Relaxed structures: P-3m1 MgO2H2(0001) on Pnma CaSc2O4(100)

4 cells of MgO2H2(0001) on 1 of CaSc2O4(100), with [11-20] along [010]; the film is strained by +2.7% and +0.6% in the plane and −0.3% along its normal. The learned potential PET-MAD placed the film on the substrate, for up to three pairs of terminations. DFT then relaxed up to 6 Å on each side of the interface, with the rest of the substrate held and the rest of the film rigid, and the same atoms of each slab alone.

The interface (8 Ca, 32 H, 16 Mg, 64 O and 16 Sc atoms), relaxed in r2SCAN+rVV10:
136
Lattice="3.1395 0 0 0 11.1033 0 0 0 50.4" pbc="T T F"
Ca 2.359 9.276 6.742
O 0.787 7.644 6.881
O 0.787 10.876 7.445
Sc 2.355 6.735 8.04
Sc 2.354 1.167 8.148
O 2.355 4.758 8.051
O 0.785 2.292 8.615
O 2.356 8.765 9.005
Sc 0.786 4.314 9.244
O 0.788 6.429 9.498
Sc 0.787 9.883 9.593
O 2.355 0.263 9.92
O 2.354 3.622 10.719
Ca 0.784 1.822 11.086
Ca 2.356 7.175 11.122
O 0.785 9.201 11.509
O 0.785 5.813 12.283
O 2.355 0.845 12.7
Sc 2.355 4.363 12.7
Sc 2.355 9.858 12.787
O 0.785 3.153 13.259
O 2.355 7.95 13.65
Sc 0.785 1.245 14.122
Sc 0.785 6.74 14.209
O 0.785 10.259 14.209
O 2.355 5.29 14.626
O 2.355 1.916 15.416
Ca 0.785 3.852 15.757
Ca 2.355 9.404 15.863
O 0.785 7.467 16.203
O 0.785 10.842 16.993
Sc 2.355 1.189 17.411
O 2.355 4.707 17.411
Sc 2.355 6.797 17.498
O 0.785 2.398 17.97
O 2.355 8.705 18.361
Sc 0.785 4.306 18.833
O 0.785 6.396 18.92
Sc 0.785 9.915 18.92
O 2.355 0.261 19.337
O 2.354 3.659 20.117
Ca 0.787 1.645 20.45
Ca 2.353 7.353 20.534
O 0.786 9.164 20.93
O 0.782 5.835 21.71
O 2.365 0.851 22.061
Sc 2.351 4.335 22.051
Sc 2.363 9.851 22.39
O 0.783 3.211 22.616
O 2.352 7.863 23.091
Sc 0.808 1.217 23.48
Sc 0.785 6.706 23.494
O 0.791 10.326 23.615
O 2.335 5.309 24.136
O 2.378 1.984 24.662
Ca 0.736 3.749 25.008
H 1.843 8.547 25.86
H 2.871 5.691 25.984
H 0.189 11.065 25.987
H 2.043 2.24 26.111
O 0.188 5.423 26.802
O 1.804 8.262 26.78
O 1.78 2.746 26.963
O 0.226 11.074 26.95
Mg 0.231 7.373 27.807
Mg 1.796 10.127 27.886
Mg 0.237 1.77 28.014
Mg 1.818 4.556 27.998
O 1.784 6.438 28.856
O 0.23 9.159 28.91
O 1.803 0.848 29.028
O 0.249 3.675 29.007
H 1.761 6.513 29.815
H 0.237 9.147 29.871
H 1.793 0.815 29.989
H 0.262 3.693 29.969
H 1.813 2.676 30.536
H 0.209 5.511 30.536
H 1.807 8.302 30.535
H 0.222 11.02 30.535
O 1.799 2.72 31.497
O 0.229 5.495 31.497
O 1.799 8.271 31.497
O 0.229 11.047 31.497
Mg 0.23 1.791 32.524
Mg 1.799 4.567 32.524
Mg 0.23 7.343 32.524
Mg 1.799 10.119 32.524
O 1.799 0.863 33.549
O 0.23 3.638 33.549
O 1.799 6.414 33.549
O 0.23 9.19 33.549
H 1.8 0.869 34.514
H 0.23 3.645 34.514
H 1.8 6.42 34.514
H 0.23 9.196 34.514
H 1.801 2.712 35.089
H 0.231 5.487 35.089
H 1.801 8.263 35.089
H 0.231 11.039 35.089
O 1.799 2.72 36.055
O 0.229 5.495 36.055
O 1.799 8.271 36.055
O 0.229 11.047 36.055
Mg 0.23 1.791 37.082
Mg 1.799 4.567 37.082
Mg 0.23 7.343 37.082
Mg 1.799 10.119 37.082
O 1.799 0.863 38.107
O 0.23 3.638 38.107
O 1.799 6.414 38.107
O 0.23 9.19 38.107
H 1.8 0.869 39.072
H 0.23 3.645 39.072
H 1.8 6.42 39.072
H 0.23 9.196 39.072
H 1.801 2.711 39.698
H 0.232 5.487 39.698
H 1.801 8.263 39.698
H 0.232 11.039 39.698
O 1.8 2.724 40.657
O 0.23 5.5 40.657
O 1.8 8.276 40.657
O 0.23 11.052 40.657
Mg 0.229 1.794 41.692
Mg 1.799 4.569 41.692
Mg 0.229 7.345 41.692
Mg 1.799 10.121 41.692
O 1.799 0.862 42.702
O 0.23 3.638 42.702
O 1.799 6.414 42.702
O 0.23 9.19 42.702
H 1.803 0.867 43.657
H 0.233 3.643 43.657
H 1.803 6.419 43.657
H 0.233 9.195 43.657

The strained slab of P-3m1 MgO2H2(0001) alone (32 H, 16 Mg and 32 O atoms), relaxed in r2SCAN+rVV10:
80
Lattice="3.1395 0 0 0 11.1033 0 0 0 30.72" pbc="T T F"
H 1.802 2.705 6.504
H 0.232 5.481 6.504
H 1.802 8.256 6.504
H 0.232 11.032 6.504
O 1.801 2.718 7.46
O 0.231 5.494 7.46
O 1.801 8.27 7.46
O 0.231 11.046 7.46
Mg 0.231 1.788 8.479
Mg 1.801 4.563 8.479
Mg 0.231 7.339 8.479
Mg 1.801 10.115 8.479
O 1.801 0.859 9.509
O 0.231 3.635 9.509
O 1.801 6.41 9.509
O 0.231 9.186 9.509
H 1.799 0.869 10.471
H 0.23 3.645 10.471
H 1.799 6.42 10.471
H 0.23 9.196 10.471
H 1.798 2.71 11.092
H 0.229 5.485 11.092
H 1.798 8.261 11.092
H 0.229 11.037 11.092
O 1.799 2.719 12.054
O 0.229 5.495 12.054
O 1.799 8.271 12.054
O 0.229 11.046 12.054
Mg 0.23 1.79 13.081
Mg 1.8 4.566 13.081
Mg 0.23 7.342 13.081
Mg 1.8 10.118 13.081
O 1.8 0.862 14.106
O 0.23 3.638 14.106
O 1.8 6.413 14.106
O 0.23 9.189 14.106
H 1.8 0.868 15.072
H 0.231 3.644 15.072
H 1.8 6.42 15.072
H 0.231 9.195 15.072
H 1.801 2.711 15.646
H 0.232 5.487 15.646
H 1.801 8.262 15.646
H 0.232 11.038 15.646
O 1.799 2.719 16.612
O 0.229 5.495 16.612
O 1.799 8.271 16.612
O 0.229 11.046 16.612
Mg 0.23 1.79 17.639
Mg 1.8 4.566 17.639
Mg 0.23 7.342 17.639
Mg 1.8 10.118 17.639
O 1.8 0.862 18.664
O 0.23 3.638 18.664
O 1.8 6.413 18.664
O 0.23 9.189 18.664
H 1.8 0.868 19.63
H 0.231 3.644 19.63
H 1.8 6.42 19.63
H 0.231 9.195 19.63
H 1.802 2.71 20.255
H 0.232 5.486 20.255
H 1.802 8.262 20.255
H 0.232 11.038 20.255
O 1.8 2.723 21.215
O 0.23 5.499 21.215
O 1.8 8.275 21.215
O 0.23 11.051 21.215
Mg 0.229 1.793 22.249
Mg 1.799 4.569 22.249
Mg 0.229 7.345 22.249
Mg 1.799 10.12 22.249
O 1.8 0.862 23.259
O 0.23 3.637 23.259
O 1.8 6.413 23.259
O 0.23 9.189 23.259
H 1.803 0.867 24.215
H 0.233 3.642 24.215
H 1.803 6.418 24.215
H 0.233 9.194 24.215
